Relaxed structures from a DFT study of the bcc Mo(110) / 7.1 C atoms per nm² / bcc W(110) junction

They can include metastable forms and reference structures, such as a clean host or a free molecule. Learned potentials proposed many of the starting structures, and made any amorphous part.

The stack (C4Mo40W40), relaxed in r2SCAN under constraints:
84
Lattice="7.7401 0 0 2.58 7.2974 0 0 0 34" pbc="T T F"
Mo 3.87 0 6.5
Mo 1.29 0.912 6.5
Mo 6.45 1.824 6.5
Mo 3.87 2.737 6.5
Mo 1.29 3.649 6.5
Mo 6.45 4.561 6.5
Mo 3.87 5.473 6.5
Mo 9.03 6.385 6.5
Mo 0 0 8.722
Mo 5.16 0.912 8.722
Mo 2.58 1.824 8.722
Mo 7.74 2.737 8.722
Mo 5.16 3.649 8.722
Mo 2.58 4.561 8.722
Mo 7.74 5.473 8.722
Mo 5.16 6.385 8.722
Mo 3.857 0.008 10.948
Mo 1.308 0.909 10.943
Mo 6.438 1.829 10.932
Mo 1.311 3.628 10.938
Mo 6.424 4.558 10.914
Mo 9.037 6.392 10.913
Mo 3.879 2.714 10.986
Mo 3.884 5.457 10.965
Mo 7.654 5.562 13.043
Mo 7.762 0.133 13.114
Mo 7.741 2.873 13.116
Mo 2.511 4.629 13.183
Mo 5.231 0.805 13.261
Mo 2.669 1.688 13.3
Mo 5.164 3.488 13.274
Mo 5.15 6.213 13.28
C 0.86 1.578 14.455
C 3.415 3.274 14.466
C 8.532 4.386 14.466
C 3.348 6.081 14.478
Mo 6.809 1.432 15.671
Mo 6.798 4.156 15.679
Mo 9.292 5.955 15.654
Mo 6.727 6.845 15.679
Mo 1.615 0.231 15.818
Mo 1.696 3.033 15.755
Mo 4.212 4.789 15.814
Mo 4.299 2.093 15.879
W 5.515 0.356 17.991
W 2.922 1.264 18.03
W 8.077 2.191 17.982
W 5.526 3.1 18.026
W 2.914 4.018 18.011
W 8.078 4.938 17.962
W 5.516 5.829 18.01
W 2.913 6.743 18.003
W 6.798 1.266 20.245
W 4.219 2.18 20.25
W 6.803 4.005 20.247
W 9.373 5.831 20.249
W 6.803 6.738 20.244
W 1.634 0.357 20.252
W 1.632 3.097 20.25
W 4.218 4.919 20.251
W 5.509 0.357 22.493
W 2.928 1.267 22.491
W 8.089 2.181 22.491
W 5.51 3.093 22.492
W 2.928 4.003 22.494
W 8.089 4.919 22.492
W 5.509 5.828 22.492
W 2.928 6.74 22.492
W 1.638 0.356 24.743
W 6.798 1.268 24.743
W 4.218 2.18 24.743
W 1.638 3.093 24.743
W 6.798 4.005 24.743
W 4.218 4.917 24.743
W 9.378 5.829 24.743
W 6.798 6.741 24.743
W 5.508 0.356 26.989
W 2.928 1.268 26.989
W 8.088 2.18 26.989
W 5.508 3.093 26.989
W 2.928 4.005 26.989
W 8.088 4.917 26.989
W 5.508 5.829 26.989
W 2.928 6.741 26.989

The stack (C4Mo40W40), relaxed in r2SCAN under constraints:
84
Lattice="7.7401 0 0 2.58 7.2974 0 0 0 34" pbc="T T F"
Mo 3.87 0 6.5
Mo 1.29 0.912 6.5
Mo 6.45 1.824 6.5
Mo 3.87 2.737 6.5
Mo 1.29 3.649 6.5
Mo 6.45 4.561 6.5
Mo 3.87 5.473 6.5
Mo 9.03 6.385 6.5
Mo 0 0 8.722
Mo 5.16 0.912 8.722
Mo 2.58 1.824 8.722
Mo 7.74 2.737 8.722
Mo 5.16 3.649 8.722
Mo 2.58 4.561 8.722
Mo 7.74 5.473 8.722
Mo 5.16 6.385 8.722
Mo 1.317 0.899 10.942
Mo 6.426 1.83 10.922
Mo 3.873 2.708 10.94
Mo 1.305 3.625 10.947
Mo 6.445 4.57 10.933
Mo 3.874 5.494 10.922
Mo 9.025 6.391 10.932
Mo 6.468 7.271 10.992
Mo 0.044 0.101 13.117
Mo 7.651 2.794 13.117
Mo 5.052 3.638 13.118
Mo 2.555 4.663 13.119
Mo 7.784 5.411 13.227
Mo 5.257 0.798 13.289
Mo 2.624 1.761 13.26
Mo 5.234 6.252 13.289
C 0.912 1.595 14.464
C 6.001 2.459 14.467
C 3.35 3.318 14.466
C 3.418 6.107 14.466
Mo 1.645 3.142 15.685
Mo 6.749 4.104 15.662
Mo 9.356 5.951 15.66
Mo 6.799 6.799 15.717
Mo 1.703 0.252 15.816
Mo 6.947 1.274 15.815
Mo 4.35 2.123 15.819
Mo 4.219 4.816 15.815
W 5.554 0.345 18.01
W 2.962 1.28 18.004
W 8.132 2.197 18.006
W 5.571 3.088 18.018
W 2.952 4.008 18.005
W 8.119 4.931 17.957
W 5.558 5.821 18.01
W 2.966 6.721 18.017
W 1.682 0.35 20.248
W 6.844 1.258 20.25
W 4.264 2.175 20.248
W 6.849 4.002 20.249
W 4.267 4.909 20.249
W 9.418 5.819 20.249
W 6.843 6.735 20.245
W 1.68 3.092 20.254
W 5.554 0.349 22.493
W 2.975 1.26 22.494
W 8.136 2.172 22.494
W 5.556 3.084 22.492
W 2.975 3.996 22.494
W 8.134 4.911 22.492
W 5.555 5.822 22.493
W 2.975 6.732 22.492
W 1.685 0.348 24.744
W 6.845 1.261 24.744
W 4.265 2.173 24.744
W 1.685 3.085 24.744
W 6.845 3.997 24.744
W 4.265 4.909 24.744
W 9.425 5.822 24.744
W 6.845 6.734 24.744
W 5.555 0.348 26.99
W 2.975 1.261 26.99
W 8.135 2.173 26.99
W 5.555 3.085 26.99
W 2.975 3.997 26.99
W 8.135 4.909 26.99
W 5.555 5.822 26.99
W 2.975 6.734 26.99

The stack (C4Mo40W40), relaxed in r2SCAN under constraints:
84
Lattice="7.7401 0 0 2.58 7.2974 0 0 0 34" pbc="T T F"
Mo 3.87 0 6.5
Mo 1.29 0.912 6.5
Mo 6.45 1.824 6.5
Mo 3.87 2.737 6.5
Mo 1.29 3.649 6.5
Mo 6.45 4.561 6.5
Mo 3.87 5.473 6.5
Mo 9.03 6.385 6.5
Mo 0 0 8.722
Mo 5.16 0.912 8.722
Mo 2.58 1.824 8.722
Mo 7.74 2.737 8.722
Mo 5.16 3.649 8.722
Mo 2.58 4.561 8.722
Mo 7.74 5.473 8.722
Mo 5.16 6.385 8.722
Mo 3.847 0.009 10.93
Mo 6.472 1.812 10.938
Mo 3.851 2.752 10.933
Mo 1.299 3.633 10.95
Mo 6.444 4.558 10.924
Mo 9.041 6.394 10.906
Mo 1.306 0.888 10.972
Mo 3.882 5.459 10.983
Mo 5.149 0.977 13.041
Mo 7.73 2.837 13.132
Mo 2.504 4.545 13.136
Mo 7.723 5.607 13.114
Mo 5.157 3.58 13.248
Mo 2.632 1.664 13.321
Mo 5.202 6.232 13.266
Mo 2.63 7.267 13.267
C 0.837 1.494 14.478
C 3.425 3.307 14.474
C 8.519 4.304 14.476
C 8.589 7.101 14.465
Mo 6.838 1.31 15.712
Mo 6.773 4.137 15.68
Mo 4.167 4.921 15.717
Mo 6.798 6.85 15.681
Mo 1.705 2.997 15.763
Mo 9.371 5.766 15.818
Mo 1.711 0.254 15.872
Mo 4.32 2.144 15.881
W 5.539 0.338 18.021
W 2.962 1.251 18.041
W 8.108 2.18 18.016
W 5.544 3.096 18.013
W 2.966 3.993 18.032
W 8.1 4.905 17.993
W 5.538 5.816 18.009
W 2.943 6.734 18.021
W 1.665 0.339 20.267
W 6.827 1.257 20.264
W 4.254 2.164 20.268
W 1.665 3.08 20.263
W 6.826 3.993 20.263
W 4.248 4.903 20.262
W 9.405 5.811 20.262
W 6.828 6.722 20.259
W 5.539 0.339 22.507
W 2.958 1.251 22.508
W 8.118 2.164 22.508
W 5.539 3.077 22.508
W 2.957 3.988 22.506
W 8.118 4.901 22.508
W 5.537 5.813 22.508
W 2.957 6.725 22.508
W 1.668 0.34 24.759
W 6.828 1.252 24.759
W 4.248 2.164 24.759
W 1.667 3.077 24.759
W 6.828 3.989 24.759
W 4.248 4.901 24.759
W 9.408 5.813 24.759
W 6.828 6.725 24.759
W 5.538 0.34 27.005
W 2.958 1.252 27.005
W 8.118 2.164 27.005
W 5.538 3.077 27.005
W 2.958 3.989 27.005
W 8.118 4.901 27.005
W 5.538 5.813 27.005
W 2.958 6.725 27.005

The stack (C4Mo40W40), relaxed in r2SCAN under constraints:
84
Lattice="7.7401 0 0 2.58 7.2974 0 0 0 34" pbc="T T F"
Mo 3.87 0 6.5
Mo 1.29 0.912 6.5
Mo 6.45 1.824 6.5
Mo 3.87 2.737 6.5
Mo 1.29 3.649 6.5
Mo 6.45 4.561 6.5
Mo 3.87 5.473 6.5
Mo 9.03 6.385 6.5
Mo 0 0 8.722
Mo 5.16 0.912 8.722
Mo 2.58 1.824 8.722
Mo 7.74 2.737 8.722
Mo 5.16 3.649 8.722
Mo 2.58 4.561 8.722
Mo 7.74 5.473 8.722
Mo 5.16 6.385 8.722
Mo 3.841 0.014 10.939
Mo 6.434 1.83 10.917
Mo 1.312 3.64 10.927
Mo 6.416 4.57 10.911
Mo 9.06 6.376 10.928
Mo 1.309 0.912 10.955
Mo 3.872 2.712 10.991
Mo 3.88 5.451 10.975
Mo 7.68 5.591 13.018
Mo 7.713 0.132 13.132
Mo 7.747 2.88 13.077
Mo 5.189 0.856 13.227
Mo 5.19 3.511 13.242
Mo 2.604 1.672 13.322
Mo 2.63 4.489 13.289
Mo 5.13 6.268 13.253
C 8.596 4.403 14.407
C 0.769 1.59 14.468
C 3.348 6.084 14.459
Mo 6.654 4.449 15.332
Mo 6.686 1.506 15.647
Mo 9.305 5.965 15.634
Mo 6.692 6.995 15.617
Mo 4.084 2.325 15.659
Mo 1.572 0.28 15.809
Mo 1.502 3.059 15.829
Mo 4.162 4.872 15.873
C 7.306 3.219 16.764
W 5.477 0.375 17.941
W 8.025 4.915 17.932
W 2.939 1.274 18.013
W 5.525 3.101 17.958
W 2.88 4.009 18.024
W 5.487 5.854 18.001
W 2.871 6.716 18.019
W 8.145 2.037 18.175
W 6.78 3.988 20.248
W 4.208 4.899 20.247
W 6.787 6.724 20.24
W 1.638 0.316 20.288
W 6.76 1.238 20.282
W 4.206 2.166 20.252
W 1.631 3.082 20.284
W 9.346 5.814 20.257
W 5.487 0.335 22.508
W 2.915 1.246 22.506
W 8.072 2.158 22.509
W 5.492 3.075 22.506
W 2.915 3.987 22.508
W 8.072 4.899 22.505
W 5.498 5.804 22.503
W 2.913 6.717 22.506
W 1.623 0.335 24.757
W 6.783 1.247 24.757
W 4.203 2.159 24.757
W 1.623 3.071 24.757
W 6.783 3.983 24.757
W 4.203 4.895 24.757
W 9.363 5.808 24.757
W 6.783 6.72 24.757
W 5.493 0.335 27.003
W 2.913 1.247 27.003
W 8.073 2.159 27.003
W 5.493 3.071 27.003
W 2.913 3.983 27.003
W 8.073 4.895 27.003
W 5.493 5.808 27.003
W 2.913 6.72 27.003

The stack (C4Mo40W40), relaxed in r2SCAN under constraints:
84
Lattice="7.7401 0 0 2.58 7.2974 0 0 0 34" pbc="T T F"
Mo 3.87 0 6.5
Mo 1.29 0.912 6.5
Mo 6.45 1.824 6.5
Mo 3.87 2.737 6.5
Mo 1.29 3.649 6.5
Mo 6.45 4.561 6.5
Mo 3.87 5.473 6.5
Mo 9.03 6.385 6.5
Mo 0 0 8.722
Mo 5.16 0.912 8.722
Mo 2.58 1.824 8.722
Mo 7.74 2.737 8.722
Mo 5.16 3.649 8.722
Mo 2.58 4.561 8.722
Mo 7.74 5.473 8.722
Mo 5.16 6.385 8.722
Mo 1.287 0.917 10.929
Mo 3.867 2.742 10.929
Mo 6.447 4.566 10.929
Mo 9.027 6.39 10.929
Mo 6.456 1.815 10.953
Mo 1.296 3.64 10.953
Mo 3.876 5.464 10.953
Mo 6.456 7.288 10.953
Mo 5.139 0.939 13.076
Mo 7.719 2.764 13.076
Mo 2.559 4.588 13.076
Mo 5.139 6.412 13.076
Mo 2.62 1.782 13.299
Mo 5.2 3.606 13.299
Mo 7.78 5.43 13.299
Mo 2.62 7.255 13.299
C 0.836 1.56 14.497
C 3.416 3.385 14.497
C 5.996 5.209 14.497
C 8.576 7.033 14.497
Mo 6.809 1.313 15.726
Mo 1.649 3.138 15.726
Mo 4.229 4.962 15.726
Mo 6.809 6.786 15.726
Mo 1.708 0.338 15.895
Mo 4.288 2.163 15.895
Mo 6.868 3.987 15.895
Mo 9.448 5.811 15.895
W 5.557 0.361 18.065
W 2.973 1.281 18.054
W 8.137 2.185 18.065
W 5.553 3.105 18.054
W 2.977 4.009 18.065
W 8.133 4.93 18.054
W 5.557 5.834 18.065
W 2.973 6.754 18.054
W 1.687 0.361 20.307
W 6.846 1.275 20.301
W 4.267 2.186 20.307
W 1.686 3.1 20.301
W 6.847 4.01 20.307
W 4.266 4.924 20.301
W 9.427 5.834 20.307
W 6.846 6.749 20.301
W 5.556 0.363 22.548
W 2.977 1.275 22.549
W 8.136 2.187 22.548
W 5.557 3.099 22.549
W 2.976 4.011 22.548
W 8.137 4.924 22.549
W 5.556 5.836 22.548
W 2.977 6.748 22.549
W 1.686 0.363 24.799
W 6.847 1.275 24.799
W 4.266 2.187 24.799
W 1.686 3.099 24.799
W 6.847 4.011 24.799
W 4.266 4.924 24.799
W 9.427 5.836 24.799
W 6.847 6.748 24.799
W 5.557 0.363 27.045
W 2.976 1.275 27.045
W 8.137 2.187 27.045
W 5.557 3.099 27.045
W 2.976 4.011 27.045
W 8.137 4.924 27.045
W 5.557 5.836 27.045
W 2.976 6.748 27.045

The stack (C4Mo40W40), relaxed in r2SCAN under constraints:
84
Lattice="7.7401 0 0 2.58 7.2974 0 0 0 34" pbc="T T F"
Mo 3.87 0 6.5
Mo 1.29 0.912 6.5
Mo 6.45 1.824 6.5
Mo 3.87 2.737 6.5
Mo 1.29 3.649 6.5
Mo 6.45 4.561 6.5
Mo 3.87 5.473 6.5
Mo 9.03 6.385 6.5
Mo 0 0 8.722
Mo 5.16 0.912 8.722
Mo 2.58 1.824 8.722
Mo 7.74 2.737 8.722
Mo 5.16 3.649 8.722
Mo 2.58 4.561 8.722
Mo 7.74 5.473 8.722
Mo 5.16 6.385 8.722
Mo 3.833 0.024 10.929
Mo 6.451 1.807 10.944
Mo 1.316 3.648 10.931
Mo 6.417 4.569 10.906
Mo 9.058 6.381 10.915
Mo 1.296 0.905 10.971
Mo 3.858 2.725 10.967
Mo 3.873 5.461 10.98
Mo 7.687 5.639 13.004
Mo 7.715 2.894 13.073
Mo 5.207 0.901 13.17
Mo 5.129 3.578 13.18
Mo 5.148 6.296 13.221
Mo 2.62 7.267 13.241
Mo 2.595 1.677 13.322
Mo 2.598 4.479 13.289
C 0.772 1.581 14.405
C 8.515 4.425 14.38
Mo 6.564 4.5 15.313
Mo 6.578 1.71 15.377
Mo 6.618 7.075 15.546
Mo 4.03 2.417 15.592
Mo 4.028 5.062 15.646
Mo 9.196 6.064 15.604
Mo 1.476 3.139 15.771
Mo 1.496 0.358 15.852
C 7.285 3.271 16.735
C 7.29 0.454 16.77
W 5.478 0.363 17.906
W 5.474 3.143 17.876
W 8.034 4.885 17.928
W 2.924 1.263 17.991
W 2.866 3.959 17.996
W 5.492 5.846 17.95
W 8.09 1.991 18.102
W 2.954 6.55 18.167
W 4.203 2.132 20.228
W 6.766 3.952 20.222
W 6.773 6.69 20.222
W 1.64 0.292 20.291
W 6.75 1.204 20.263
W 1.611 3.043 20.254
W 4.215 4.84 20.258
W 9.328 5.768 20.278
W 5.477 0.298 22.5
W 2.907 1.212 22.494
W 8.06 2.121 22.495
W 5.482 3.031 22.49
W 2.904 3.945 22.495
W 8.056 4.858 22.495
W 5.488 5.765 22.492
W 2.903 6.679 22.499
W 1.612 0.296 24.746
W 6.772 1.208 24.746
W 4.192 2.121 24.746
W 1.612 3.033 24.746
W 6.772 3.945 24.746
W 4.192 4.857 24.746
W 9.352 5.769 24.746
W 6.772 6.682 24.746
W 5.482 0.296 26.992
W 2.902 1.208 26.992
W 8.062 2.121 26.992
W 5.482 3.033 26.992
W 2.902 3.945 26.992
W 8.062 4.857 26.992
W 5.482 5.769 26.992
W 2.902 6.682 26.992

The stack (C4Mo40W40), relaxed in r2SCAN under constraints:
84
Lattice="7.7401 0 0 2.58 7.2974 0 0 0 34" pbc="T T F"
Mo 3.87 0 6.5
Mo 1.29 0.912 6.5
Mo 6.45 1.824 6.5
Mo 3.87 2.737 6.5
Mo 1.29 3.649 6.5
Mo 6.45 4.561 6.5
Mo 3.87 5.473 6.5
Mo 9.03 6.385 6.5
Mo 0 0 8.722
Mo 5.16 0.912 8.722
Mo 2.58 1.824 8.722
Mo 7.74 2.737 8.722
Mo 5.16 3.649 8.722
Mo 2.58 4.561 8.722
Mo 7.74 5.473 8.722
Mo 5.16 6.385 8.722
Mo 1.284 0.919 10.947
Mo 6.451 1.826 10.941
Mo 1.289 3.638 10.942
Mo 6.45 4.549 10.941
Mo 3.869 5.467 10.938
Mo 9.031 6.383 10.944
Mo 6.448 7.296 10.945
Mo 3.865 2.735 10.95
Mo 5.176 0.933 13.141
Mo 5.154 6.384 13.133
Mo 0.005 0.014 13.156
Mo 2.581 1.839 13.177
Mo 7.765 2.715 13.217
Mo 5.172 3.625 13.189
Mo 2.58 4.544 13.167
Mo 7.757 5.444 13.158
Mo 3.82 0.099 15.271
Mo 3.74 5.495 15.331
Mo 8.911 6.421 15.333
Mo 6.405 4.638 15.384
Mo 1.372 0.796 15.5
Mo 6.605 1.763 15.511
Mo 4.036 2.677 15.516
Mo 1.399 3.501 15.549
C 7.375 3.359 16.694
C 4.757 4.338 16.694
C 2.093 5.181 16.679
C 7.22 6.165 16.676
W 5.45 0.433 17.895
W 2.929 1.392 17.903
W 5.489 5.966 17.891
W 2.856 6.808 17.899
W 5.681 3.09 18.047
W 8.19 4.882 18.001
W 8.194 2.12 18.106
W 3.106 4.012 18.051
W 1.697 0.383 20.227
W 4.281 2.206 20.246
W 4.286 4.966 20.246
W 9.435 5.877 20.224
W 6.843 6.792 20.203
W 6.846 1.285 20.263
W 1.711 3.13 20.266
W 6.855 4.06 20.252
W 5.568 0.389 22.484
W 2.992 1.3 22.48
W 8.151 2.216 22.484
W 5.57 3.129 22.488
W 2.992 4.044 22.488
W 8.151 4.959 22.487
W 5.572 5.871 22.485
W 2.993 6.778 22.48
W 1.701 0.392 24.735
W 6.861 1.304 24.735
W 4.281 2.217 24.735
W 1.701 3.129 24.735
W 6.861 4.041 24.735
W 4.281 4.953 24.735
W 9.441 5.865 24.735
W 6.861 6.778 24.735
W 5.571 0.392 26.981
W 2.991 1.304 26.981
W 8.151 2.217 26.981
W 5.571 3.129 26.981
W 2.991 4.041 26.981
W 8.151 4.953 26.981
W 5.571 5.865 26.981
W 2.991 6.778 26.981

The stack (C4Mo40W40), relaxed in r2SCAN under constraints:
84
Lattice="7.7401 0 0 2.58 7.2974 0 0 0 34" pbc="T T F"
Mo 3.87 0 6.5
Mo 1.29 0.912 6.5
Mo 6.45 1.824 6.5
Mo 3.87 2.737 6.5
Mo 1.29 3.649 6.5
Mo 6.45 4.561 6.5
Mo 3.87 5.473 6.5
Mo 9.03 6.385 6.5
Mo 0 0 8.722
Mo 5.16 0.912 8.722
Mo 2.58 1.824 8.722
Mo 7.74 2.737 8.722
Mo 5.16 3.649 8.722
Mo 2.58 4.561 8.722
Mo 7.74 5.473 8.722
Mo 5.16 6.385 8.722
Mo 1.305 0.91 10.931
Mo 6.418 1.838 10.917
Mo 1.318 3.628 10.93
Mo 6.424 4.569 10.931
Mo 9.023 6.389 10.911
Mo 3.874 2.724 10.974
Mo 3.888 5.474 10.953
Mo 6.449 7.286 10.983
Mo 7.734 0.171 13.112
Mo 7.666 2.859 13.051
Mo 2.56 4.704 13.141
Mo 7.786 5.417 13.138
Mo 5.193 0.817 13.214
Mo 2.58 1.789 13.27
Mo 5.139 3.489 13.311
Mo 5.177 6.254 13.254
C 0.79 1.67 14.466
C 3.318 3.338 14.477
C 3.382 6.178 14.456
Mo 6.832 6.704 15.375
Mo 6.693 1.513 15.602
Mo 1.517 3.241 15.677
Mo 6.652 4.174 15.654
Mo 9.312 6.064 15.669
Mo 1.599 0.361 15.803
Mo 4.118 4.848 15.779
Mo 4.136 2.127 15.878
C 3.465 0.375 16.871
W 7.935 5.085 17.941
W 5.335 0.512 17.987
W 7.878 2.378 17.977
W 5.356 3.257 18.019
W 2.758 4.225 18.022
W 5.364 6.013 18.007
W 2.75 6.929 17.993
W 2.641 1.608 18.203
W 1.435 0.546 20.293
W 6.618 1.46 20.267
W 4.052 2.387 20.294
W 1.433 3.321 20.296
W 6.624 4.204 20.251
W 4.041 5.115 20.27
W 9.187 6.028 20.253
W 6.62 6.935 20.269
W 5.327 0.555 22.517
W 2.744 1.468 22.522
W 7.904 2.382 22.516
W 5.331 3.294 22.521
W 2.744 4.205 22.517
W 7.902 5.122 22.513
W 5.326 6.027 22.516
W 2.742 6.935 22.52
W 1.454 0.556 24.768
W 6.615 1.468 24.768
W 4.035 2.38 24.768
W 1.454 3.293 24.768
W 6.615 4.205 24.768
W 4.035 5.117 24.768
W 9.195 6.029 24.768
W 6.615 6.941 24.768
W 5.325 0.556 27.014
W 2.744 1.468 27.014
W 7.905 2.38 27.014
W 5.325 3.293 27.014
W 2.744 4.205 27.014
W 7.905 5.117 27.014
W 5.325 6.029 27.014
W 2.744 6.941 27.014

The stack (C4Mo40W40), relaxed in r2SCAN under constraints:
84
Lattice="7.7401 0 0 2.58 7.2974 0 0 0 34" pbc="T T F"
Mo 3.87 0 6.5
Mo 1.29 0.912 6.5
Mo 6.45 1.824 6.5
Mo 3.87 2.737 6.5
Mo 1.29 3.649 6.5
Mo 6.45 4.561 6.5
Mo 3.87 5.473 6.5
Mo 9.03 6.385 6.5
Mo 0 0 8.722
Mo 5.16 0.912 8.722
Mo 2.58 1.824 8.722
Mo 7.74 2.737 8.722
Mo 5.16 3.649 8.722
Mo 2.58 4.561 8.722
Mo 7.74 5.473 8.722
Mo 5.16 6.385 8.722
Mo 1.32 0.917 10.924
Mo 6.422 1.862 10.911
Mo 1.303 3.641 10.949
Mo 9.014 6.361 10.923
Mo 6.449 7.284 10.948
Mo 3.873 2.74 10.97
Mo 6.445 4.561 10.97
Mo 3.872 5.467 10.952
Mo 7.635 0.149 12.969
Mo 5.111 0.869 13.16
Mo 2.608 1.786 13.208
Mo 7.797 2.77 13.16
Mo 5.188 3.609 13.201
Mo 7.766 5.434 13.201
Mo 2.647 4.54 13.268
Mo 5.161 6.31 13.273
C 3.325 6.244 14.337
Mo 6.42 1.866 15.296
Mo 9.141 6.404 15.349
Mo 1.233 0.81 15.351
Mo 3.955 2.491 15.554
Mo 1.458 3.519 15.56
Mo 6.649 4.396 15.558
Mo 6.519 7.092 15.563
Mo 4.12 5.118 15.827
C 7.267 0.667 16.686
C 2.171 5.148 16.745
C 4.741 6.963 16.746
W 5.5 0.485 17.874
W 2.869 1.289 17.943
W 8.028 2.271 17.874
W 5.499 3.162 17.948
W 8.141 5.023 17.934
W 3.005 6.69 18.03
W 2.993 3.917 18.142
W 5.624 5.777 18.144
W 6.817 1.3 20.206
W 1.66 0.392 20.251
W 4.252 2.188 20.251
W 1.638 3.108 20.26
W 6.834 4.014 20.251
W 4.251 4.928 20.298
W 9.391 5.859 20.251
W 6.84 6.783 20.261
W 5.537 0.379 22.494
W 2.952 1.291 22.496
W 8.11 2.2 22.494
W 5.539 3.108 22.492
W 2.95 4.022 22.503
W 8.113 4.94 22.498
W 5.538 5.852 22.503
W 2.951 6.766 22.495
W 1.664 0.377 24.748
W 6.824 1.289 24.748
W 4.244 2.201 24.748
W 1.664 3.113 24.748
W 6.824 4.025 24.748
W 4.244 4.937 24.748
W 9.404 5.85 24.748
W 6.824 6.762 24.748
W 5.534 0.377 26.994
W 2.954 1.289 26.994
W 8.114 2.201 26.994
W 5.534 3.113 26.994
W 2.954 4.025 26.994
W 8.114 4.937 26.994
W 5.534 5.85 26.994
W 2.954 6.762 26.994

The stack (C4Mo40W40), relaxed in r2SCAN under constraints:
84
Lattice="7.7401 0 0 2.58 7.2974 0 0 0 34" pbc="T T F"
Mo 3.87 0 6.5
Mo 1.29 0.912 6.5
Mo 6.45 1.824 6.5
Mo 3.87 2.737 6.5
Mo 1.29 3.649 6.5
Mo 6.45 4.561 6.5
Mo 3.87 5.473 6.5
Mo 9.03 6.385 6.5
Mo 0 0 8.722
Mo 5.16 0.912 8.722
Mo 2.58 1.824 8.722
Mo 7.74 2.737 8.722
Mo 5.16 3.649 8.722
Mo 2.58 4.561 8.722
Mo 7.74 5.473 8.722
Mo 5.16 6.385 8.722
Mo 1.305 0.912 10.925
Mo 6.432 1.858 10.909
Mo 9.015 6.36 10.924
Mo 6.453 7.276 10.95
Mo 3.876 2.737 10.964
Mo 1.298 3.647 10.957
Mo 6.453 4.562 10.964
Mo 3.872 5.47 10.956
Mo 7.629 0.134 12.999
Mo 5.145 0.853 13.17
Mo 2.601 1.775 13.167
Mo 7.785 2.762 13.17
Mo 5.207 3.625 13.175
Mo 2.628 4.588 13.233
Mo 7.777 5.433 13.251
Mo 5.169 6.306 13.268
C 3.31 6.229 14.39
Mo 1.233 0.798 15.338
Mo 3.835 2.699 15.291
Mo 6.383 1.807 15.363
Mo 1.42 3.471 15.541
Mo 6.687 4.372 15.581
Mo 9.257 6.192 15.551
Mo 6.591 7.171 15.56
Mo 4.26 5.192 15.838
C 7.34 0.606 16.698
C 4.7 1.539 16.707
C 4.853 7.042 16.753
W 2.971 1.357 17.926
W 8.064 2.277 17.885
W 5.49 3.138 17.936
W 2.922 4.105 17.948
W 5.691 0.334 18.047
W 8.139 4.992 17.96
W 3.126 6.74 18.098
W 5.669 5.79 18.154
W 6.891 1.321 20.246
W 4.288 2.234 20.235
W 1.703 3.139 20.218
W 1.727 0.416 20.28
W 6.881 4.027 20.256
W 4.296 4.931 20.287
W 9.463 5.857 20.28
W 6.889 6.806 20.276
W 5.596 0.402 22.505
W 3.012 1.317 22.507
W 8.176 2.226 22.501
W 5.596 3.13 22.498
W 3.009 4.039 22.504
W 8.171 4.957 22.5
W 5.594 5.869 22.506
W 3.012 6.782 22.505
W 1.723 0.397 24.754
W 6.883 1.309 24.754
W 4.303 2.221 24.754
W 1.723 3.133 24.754
W 6.883 4.045 24.754
W 4.303 4.957 24.754
W 9.463 5.87 24.754
W 6.883 6.782 24.754
W 5.593 0.397 27
W 3.013 1.309 27
W 8.173 2.221 27
W 5.593 3.133 27
W 3.013 4.045 27
W 8.173 4.957 27
W 5.593 5.87 27
W 3.013 6.782 27

The stack (C4Mo40W40), relaxed in r2SCAN under constraints:
84
Lattice="7.7401 0 0 2.58 7.2974 0 0 0 34" pbc="T T F"
Mo 3.87 0 6.5
Mo 1.29 0.912 6.5
Mo 6.45 1.824 6.5
Mo 3.87 2.737 6.5
Mo 1.29 3.649 6.5
Mo 6.45 4.561 6.5
Mo 3.87 5.473 6.5
Mo 9.03 6.385 6.5
Mo 0 0 8.722
Mo 5.16 0.912 8.722
Mo 2.58 1.824 8.722
Mo 7.74 2.737 8.722
Mo 5.16 3.649 8.722
Mo 2.58 4.561 8.722
Mo 7.74 5.473 8.722
Mo 5.16 6.385 8.722
Mo 1.304 0.93 10.947
Mo 6.439 1.836 10.949
Mo 1.308 3.625 10.925
Mo 6.422 4.558 10.944
Mo 3.894 5.455 10.92
Mo 9.021 6.398 10.915
Mo 3.861 0.008 10.957
Mo 3.872 2.734 10.982
Mo 7.823 5.357 13.016
Mo 2.667 7.174 13.032
Mo 2.551 1.885 13.211
Mo 7.626 2.729 13.243
Mo 2.602 4.562 13.164
Mo 5.116 0.958 13.274
Mo 5.108 3.739 13.27
Mo 5.186 6.482 13.3
C 6.956 1.064 14.402
C 6.987 6.587 14.407
Mo 8.995 3.709 15.331
Mo 8.904 6.489 15.359
Mo 1.053 1.116 15.551
Mo 3.703 3.085 15.632
Mo 6.361 4.883 15.589
Mo 3.741 5.744 15.585
Mo 6.132 2.21 15.845
Mo 3.629 0.481 15.862
C 8.178 4.898 16.73
C 5.581 0.398 16.814
W 7.397 0.497 17.945
W 7.445 3.306 17.947
W 2.257 5.029 17.875
W 2.231 2.327 17.963
W 4.855 4.22 17.986
W 4.809 6.898 17.982
W 7.368 6.171 18.107
W 4.748 1.618 18.209
W 0.949 1.479 20.237
W 8.698 4.22 20.239
W 3.519 6.038 20.236
W 3.494 0.578 20.309
W 6.132 2.408 20.294
W 3.504 3.336 20.273
W 6.108 5.125 20.262
W 8.704 6.963 20.274
W 7.403 0.575 22.511
W 4.815 1.492 22.513
W 2.231 2.407 22.507
W 7.404 3.314 22.512
W 4.816 4.226 22.507
W 2.236 5.142 22.504
W 7.398 6.049 22.509
W 4.811 6.959 22.51
W 3.526 0.578 24.76
W 0.946 1.49 24.76
W 6.106 2.402 24.76
W 3.526 3.314 24.76
W 8.686 4.226 24.76
W 6.106 5.139 24.76
W 3.526 6.051 24.76
W 8.686 6.963 24.76
W 7.396 0.578 27.006
W 4.816 1.49 27.006
W 2.236 2.402 27.006
W 7.396 3.314 27.006
W 4.816 4.226 27.006
W 2.236 5.139 27.006
W 7.396 6.051 27.006
W 4.816 6.963 27.006
